Relaxed structures from a DFT study of gaseous SiFI2; name: fluorodiiodosilyl radical

They can include metastable forms and fragments. An ion may have rearranged or come apart. Learned potentials proposed many of the starting structures.

The neutral form of SiFI2 (1 F, 2 I and 1 Si atoms, doublet), relaxed in ωB97X-D3(BJ):
4
pbc="F F F"
Si -0.367 -0.13 -0.416
F 0.815 -0.98 -1.08
I 0.365 2.167 -0.272
I -0.812 -1.058 1.768

The cation of SiFI2 (1 F, 2 I and 1 Si atoms, charge +1, singlet), relaxed in ωB97X-D3(BJ):
4
pbc="F F F"
Si 0.031 -0.12 0.024
F 0.4 -1.602 0.318
I 1.191 1.483 1.188
I -1.621 0.24 -1.53

The anion of SiFI2 (1 F, 2 I and 1 Si atoms, charge -1, singlet), relaxed in ωB97X-D3(BJ):
4
pbc="F F F"
Si -0.441 -0.293 -0.71
F 1.089 -0.895 -0.815
I 0.237 2.184 -0.239
I -0.885 -0.996 1.764
